Relaxed structures from a DFT study of these cases:
- (cyclopentadienyl)tris(dimethylamido)hafnium adsorbed on a full inhibitor layer of acetylacetone (enol) (bound by Hacac → C5H7O2* + ½ H2; 2.7 per nm²) on bare Cu(111)
- the reaction HfCp(NMe2)3 → C11H22HfN3* + H* (by C-H scission; HfCp(NMe2)3 = (cyclopentadienyl)tris(dimethylamido)hafnium) at a full inhibitor layer of acetylacetone (enol) (bound by Hacac → C5H7O2* + ½ H2; 2.7 per nm²) on bare Cu(111)
- the reaction [C5H7O2]* + HfCp(NMe2)3 → NMe2* + [C5H7O2]Hf(C5H5)(NMe2)2* (HfCp(NMe2)3 = (cyclopentadienyl)tris(dimethylamido)hafnium) at a full inhibitor layer of acetylacetone (enol) (bound by Hacac → C5H7O2* + ½ H2; 2.7 per nm²) on bare Cu(111)
- the reaction HfCp(NMe2)3 → Hf(C5H5)(NMe2)2* + NMe2* (HfCp(NMe2)3 = (cyclopentadienyl)tris(dimethylamido)hafnium) at a full inhibitor layer of acetylacetone (enol) (bound by Hacac → C5H7O2* + ½ H2; 2.7 per nm²) on bare Cu(111)
- (cyclopentadienyl)tris(dimethylamido)hafnium adsorbed on a full inhibitor layer of acetylacetone (enol) (bound by Hacac → C5H7O2* + ½ H2; 2.7 per nm²), less one molecule per cell, on bare Cu(111)
- the reaction [C5H7O2]* + HfCp(NMe2)3 → NMe2* + [C5H7O2]Hf(C5H5)(NMe2)2* (HfCp(NMe2)3 = (cyclopentadienyl)tris(dimethylamido)hafnium) at a full inhibitor layer of acetylacetone (enol) (bound by Hacac → C5H7O2* + ½ H2; 2.7 per nm²), less one molecule per cell, on bare Cu(111)
- the reaction HfCp(NMe2)3 → Hf(C5H5)(NMe2)2* + NMe2* (HfCp(NMe2)3 = (cyclopentadienyl)tris(dimethylamido)hafnium) at a full inhibitor layer of acetylacetone (enol) (bound by Hacac → C5H7O2* + ½ H2; 2.7 per nm²), less one molecule per cell, on bare Cu(111)

They can include metastable forms and reference structures, such as a clean host or a free molecule. Learned potentials proposed many of the starting structures, and made any amorphous part.

A slab (C26Cu108H44HfN3O6), relaxed in r2SCAN+rVV10 with the first 54 atoms held:
188
Lattice="13.0813 0 0 -6.5407 11.3288 0 0 0 27.5" pbc="T T F"
Cu 2.907 0 6
Cu 7.267 0 6
Cu 11.628 0 6
Cu 0.727 1.259 6
Cu 5.087 1.259 6
Cu 9.448 1.259 6
Cu -1.454 2.518 6
Cu 2.907 2.518 6
Cu 7.267 2.518 6
Cu 0.727 3.776 6
Cu 5.087 3.776 6
Cu 9.448 3.776 6
Cu -1.454 5.035 6
Cu 2.907 5.035 6
Cu 7.267 5.035 6
Cu -3.634 6.294 6
Cu 0.727 6.294 6
Cu 5.087 6.294 6
Cu -1.454 7.553 6
Cu 2.907 7.553 6
Cu 7.267 7.553 6
Cu -3.634 8.811 6
Cu 0.727 8.811 6
Cu 5.087 8.811 6
Cu -5.814 10.07 6
Cu -1.453 10.07 6
Cu 2.907 10.07 6
Cu 1.454 0 8.055
Cu 5.814 0 8.055
Cu 10.174 0 8.055
Cu -0.727 1.259 8.055
Cu 3.634 1.259 8.055
Cu 7.994 1.259 8.055
Cu 1.454 2.518 8.055
Cu 5.814 2.518 8.055
Cu 10.174 2.518 8.055
Cu -0.727 3.776 8.055
Cu 3.634 3.776 8.055
Cu 7.994 3.776 8.055
Cu -2.907 5.035 8.055
Cu 1.454 5.035 8.055
Cu 5.814 5.035 8.055
Cu -0.727 6.294 8.055
Cu 3.634 6.294 8.055
Cu 7.994 6.294 8.055
Cu -2.907 7.553 8.055
Cu 1.454 7.553 8.055
Cu 5.814 7.553 8.055
Cu -5.087 8.811 8.055
Cu -0.727 8.811 8.055
Cu 3.634 8.811 8.055
Cu -2.907 10.07 8.055
Cu 1.454 10.07 8.055
Cu 5.814 10.07 8.055
Cu 2.192 1.229 10.11
Cu 10.902 1.248 10.131
Cu 6.529 1.252 10.081
Cu -0.025 2.499 10.107
Cu 4.348 2.518 10.083
Cu 8.708 2.508 10.078
Cu 2.175 3.76 10.072
Cu 6.526 3.767 10.086
Cu 10.901 3.75 10.143
Cu -0.025 5.014 10.098
Cu 8.705 5.029 10.078
Cu 4.364 5.058 10.136
Cu -2.179 6.252 10.108
Cu 2.172 6.268 10.07
Cu 6.505 6.287 10.113
Cu -0.004 7.549 10.102
Cu 4.36 7.549 10.124
Cu 8.717 7.538 10.06
Cu -2.173 8.813 10.103
Cu 2.151 8.8 10.093
Cu 6.519 8.795 10.105
Cu -4.359 10.069 10.098
Cu -0.02 10.055 10.127
Cu -2.183 11.307 10.138
Cu 2.179 11.313 10.067
Cu 6.519 11.315 10.102
Cu 4.38 10.043 10.15
Cu 7.266 0.04 12.082
Cu 0.753 1.237 12.092
Cu 5.101 1.313 12.093
Cu 9.378 1.257 12.082
Cu 2.909 2.52 12.127
Cu 0.764 3.748 12.083
Cu 5.074 3.788 12.133
Cu 9.373 3.768 12.089
Cu 2.88 5.01 12.124
Cu 7.237 5.022 12.11
Cu 0.711 6.254 12.105
Cu 9.43 6.262 12.115
Cu -1.486 7.497 12.096
Cu 2.826 7.519 12.053
Cu 7.316 7.527 12.071
Cu -3.653 8.755 12.077
Cu 7.267 10.045 12.101
Cu 2.873 10.063 12.074
Cu 7.239 2.531 12.153
Cu 11.603 2.483 12.213
Cu -1.459 5.037 12.232
Cu 0.722 8.77 12.197
Cu -1.458 10.06 12.206
Cu -3.674 11.325 12.214
Cu 5.082 11.27 12.199
Cu 5.039 6.284 12.314
Cu 5.09 8.787 12.287
O 11.385 1.064 13.914
O -1.331 3.787 13.924
N 5.013 7.576 13.884
O -0.19 9.473 13.903
O -2.592 10.806 13.893
H 2.908 7.826 14.109
H 7.101 7.475 14.253
H 8.546 5.761 14.57
C 3.816 7.685 14.715
H 4.142 2.039 14.77
C 6.147 7.43 14.796
H 9.328 0.39 14.902
H 4.508 4.683 14.895
H 0.868 5.034 14.882
H 1.11 11.126 14.863
C 12.041 1.107 15.015
C -0.627 3.554 14.97
H -4.807 9.604 15.01
C -2.788 10.18 14.991
H 6.007 10.383 15.025
H 9.565 2.734 15.068
C -0.572 9.066 15.056
H 0.744 7.41 15.151
H 9.973 5.063 15.326
H 6.117 6.473 15.334
H 3.661 6.79 15.331
H 3.885 8.555 15.387
H -4.55 11.293 15.418
C 8.394 0.332 15.459
C -0.492 2.28 15.539
C 8.594 2.832 15.535
C 8.928 5.315 15.499
H 6.156 8.235 15.548
C 3.836 2.682 15.585
C 0.077 4.72 15.578
C -1.816 9.382 15.608
C -4.159 10.287 15.575
C 4.034 4.08 15.659
H -0.619 5.556 15.667
C 5.647 11.133 15.736
C 7.854 1.679 15.817
C 8.107 4.109 15.829
C 0.402 8.215 15.807
H 1.282 8.818 16.05
H 4.658 10.804 16.067
H 8.831 6.064 16.288
O 6.721 1.684 16.4
H 0.088 2.203 16.449
O 6.966 4.318 16.356
H 1.999 11.089 16.382
H 0.533 4.49 16.539
H -2.06 8.955 16.572
H -4.198 10.012 16.629
H 6.309 11.191 16.597
H -0.011 7.801 16.725
C 3.237 2.265 16.792
C 3.548 4.531 16.911
H 2.997 1.248 17.056
H 3.578 5.544 17.284
Hf 5.526 3.139 17.466
C 3.058 3.404 17.617
H 6.503 6.114 17.657
H 2.651 3.415 18.618
C 6.323 5.916 18.711
H 6.952 0.211 18.925
N 5.385 1.641 18.857
H 7.48 1.902 18.923
N 6.001 4.521 18.944
H 5.508 6.579 19.053
H -2.096 11.086 19.082
H 3.374 1.165 19.222
C 6.703 1.221 19.289
H 7.222 6.22 19.272
C 4.376 0.798 19.443
H 6.784 1.214 20.387
C 5.726 4.352 20.358
H 4.476 0.758 20.539
H 5.491 3.314 20.588
H 4.878 4.975 20.689
H 6.591 4.659 20.967

A slab (C15Cu108H21O6), relaxed in r2SCAN+rVV10 with the first 54 atoms held:
150
Lattice="13.0813 0 0 -6.5407 11.3288 0 0 0 25" pbc="T T F"
Cu 2.907 0 6
Cu 7.267 0 6
Cu 11.628 0 6
Cu 0.727 1.259 6
Cu 5.087 1.259 6
Cu 9.448 1.259 6
Cu -1.454 2.518 6
Cu 2.907 2.518 6
Cu 7.267 2.518 6
Cu 0.727 3.776 6
Cu 5.087 3.776 6
Cu 9.448 3.776 6
Cu -1.454 5.035 6
Cu 2.907 5.035 6
Cu 7.267 5.035 6
Cu -3.634 6.294 6
Cu 0.727 6.294 6
Cu 5.087 6.294 6
Cu -1.454 7.553 6
Cu 2.907 7.553 6
Cu 7.267 7.553 6
Cu -3.634 8.811 6
Cu 0.727 8.811 6
Cu 5.087 8.811 6
Cu -5.814 10.07 6
Cu -1.453 10.07 6
Cu 2.907 10.07 6
Cu 1.454 0 8.056
Cu 5.814 0 8.056
Cu 10.174 0 8.056
Cu -0.727 1.259 8.056
Cu 3.634 1.259 8.056
Cu 7.994 1.259 8.056
Cu 1.454 2.518 8.056
Cu 5.814 2.518 8.056
Cu 10.174 2.518 8.056
Cu -0.727 3.776 8.056
Cu 3.634 3.776 8.056
Cu 7.994 3.776 8.056
Cu -2.907 5.035 8.056
Cu 1.454 5.035 8.056
Cu 5.814 5.035 8.056
Cu -0.727 6.294 8.056
Cu 3.634 6.294 8.056
Cu 7.994 6.294 8.056
Cu -2.907 7.553 8.056
Cu 1.454 7.553 8.056
Cu 5.814 7.553 8.056
Cu -5.087 8.811 8.056
Cu -0.727 8.811 8.056
Cu 3.634 8.811 8.056
Cu -2.907 10.07 8.056
Cu 1.454 10.07 8.056
Cu 5.814 10.07 8.056
Cu 2.184 1.233 10.097
Cu 10.905 1.25 10.111
Cu 6.526 1.265 10.134
Cu -0.017 2.51 10.099
Cu 4.361 2.505 10.142
Cu 8.707 2.5 10.131
Cu 6.52 3.744 10.145
Cu 2.176 3.765 10.073
Cu 10.893 3.754 10.106
Cu -0.022 5.02 10.1
Cu 4.358 5.009 10.112
Cu 8.716 5.01 10.08
Cu -2.186 6.276 10.115
Cu 2.176 6.283 10.079
Cu 6.525 6.279 10.077
Cu -0.01 7.544 10.101
Cu 4.352 7.542 10.078
Cu 8.713 7.552 10.093
Cu -2.192 8.804 10.108
Cu 2.159 8.79 10.097
Cu 6.533 8.793 10.079
Cu -0.02 10.044 10.1
Cu -4.359 10.059 10.099
Cu 4.365 10.064 10.097
Cu -2.179 11.323 10.146
Cu 2.193 11.32 10.076
Cu 6.526 11.317 10.1
Cu 0.772 11.293 12.049
Cu 0.715 1.245 12.109
Cu 9.423 1.213 12.12
Cu -1.411 2.504 12.144
Cu 2.852 2.52 12.115
Cu 0.739 3.764 12.12
Cu 9.415 3.804 12.124
Cu 2.871 5.032 12.114
Cu 7.265 5.065 12.081
Cu 0.745 6.25 12.107
Cu 5.074 6.303 12.11
Cu 9.408 6.296 12.11
Cu -1.486 7.487 12.131
Cu 2.918 7.515 12.13
Cu 7.234 7.54 12.133
Cu -3.695 8.748 12.141
Cu 5.077 8.769 12.134
Cu 2.913 10.007 12.103
Cu 7.22 10.036 12.104
Cu -1.416 10.081 12.133
Cu 2.824 0.038 12.162
Cu 5.063 1.277 12.211
Cu 5.023 3.796 12.207
Cu -1.43 5.047 12.17
Cu 0.801 8.764 12.172
Cu 5.104 11.252 12.172
Cu 7.316 2.529 12.255
O -0.681 8.699 13.698
O -2.993 10.115 13.655
O 10.834 1.062 13.751
O 10.831 3.783 13.76
O 5.441 1.069 14.194
O 5.193 3.99 14.217
C 7.17 2.692 14.528
C 6.6 1.385 14.592
C 6.381 3.887 14.62
H 0.932 10.758 14.604
H 8.168 2.771 14.946
C -2.896 10.081 14.936
C 11.035 1.174 15.012
C -2.094 3.652 15.027
H 6.57 5.994 14.957
C -0.847 8.692 14.976
H 8.078 5.078 15.239
C 7.414 0.305 15.258
C 6.992 5.063 15.337
H 0.501 7.083 15.306
H -4.874 10.732 15.314
H 5.69 10.79 15.325
H 2.899 0.65 15.446
H 8.42 0.637 15.511
H -0.877 5.295 15.525
H -2.586 5.68 15.465
H 3.98 10.508 15.537
C -1.928 9.317 15.599
C 11.04 2.409 15.671
H 1.143 8.656 15.707
C -3.863 10.933 15.683
C 4.777 11.229 15.742
C -1.871 4.919 15.79
C 0.24 8.039 15.767
H 6.889 0 16.168
H 6.745 4.98 16.401
H 11.202 2.407 16.741
H -1.958 9.303 16.681
H 11.434 0.039 16.816
H -0.027 7.897 16.813
H -3.816 10.784 16.76
H -1.924 4.781 16.869
